Relaxed surfaces of SnGeS2 (P21/m)

Miller indices refer to the conventional cell with roughly a = 10.9 Å, b = 3.9 Å, c = 4.3 Å, beta = 90.3°. A slab's termination, or an adsorbate's site, needn't be the most stable one. Unless it was free, the lattice is the bulk crystal's, which may come from another functional.

A (100) slab (2 Ge, 4 S and 2 Sn atoms), relaxed in r2SCAN+rVV10:
8
Lattice="3.8512 0 0 0 4.3278 0 0 0 22.4953" pbc="T T F"
Sn 0.963 0.429 7.163
S 2.888 2.176 7.614
S 0.963 4.232 9.689
Ge 2.888 2.682 9.975
Ge 0.963 1.589 12.52
S 2.888 0.039 12.807
S 0.963 2.094 14.882
Sn 2.888 3.841 15.333

A (301) slab (8 Ge, 16 S and 8 Sn atoms), relaxed in r2SCAN+rVV10:
32
Lattice="3.8512 0 0 0 17.0471 0 0 0 25.9188" pbc="T T F"
S 2.888 15.487 7.204
S 0.963 12.213 7.471
Ge 0.963 16.819 8.002
Sn 0.963 9.729 8.509
Sn 2.888 13.401 8.713
S 2.888 2.036 9.982
S 2.888 10.458 10.134
S 0.963 15.861 10.237
Ge 2.888 5.845 10.51
S 0.963 7.353 10.541
Ge 0.963 3.316 10.853
Sn 0.963 12.849 11.406
Sn 2.888 17.008 11.593
Ge 2.888 9.13 12.158
S 2.888 5.503 12.942
S 2.888 13.823 12.929
S 0.963 2.236 12.989
S 0.963 10.556 12.976
Ge 0.963 6.929 13.761
Sn 0.963 16.098 14.325
Sn 2.888 3.209 14.512
Ge 2.888 12.743 15.066
S 2.888 8.706 15.378
Ge 0.963 10.214 15.408
S 2.888 0.198 15.682
S 0.963 5.601 15.785
S 0.963 14.023 15.937
Sn 0.963 2.658 17.205
Sn 2.888 6.33 17.41
Ge 2.888 16.288 17.917
S 2.888 3.846 18.448
S 0.963 0.572 18.715

A (100) slab (4 Ge, 8 S and 4 Sn atoms), relaxed in r2SCAN+rVV10 with the first 8 atoms held:
16
Lattice="3.8512 0 0 0 4.3278 0 0 0 33.4748" pbc="T T F"
Ge 0.963 1.535 12.531
S 2.888 4.276 12.769
S 0.963 1.987 14.965
Sn 2.888 3.779 15.355
Sn 0.963 0.434 18.119
S 2.888 2.227 18.509
S 0.963 4.265 20.706
Ge 2.888 2.679 20.944
Sn 0.963 0.416 7.144
S 2.888 2.163 7.595
S 0.963 4.216 9.673
Ge 2.888 2.666 9.958
Ge 0.963 1.547 23.517
S 2.888 4.326 23.801
S 0.963 2.05 25.88
Sn 2.888 3.797 26.33
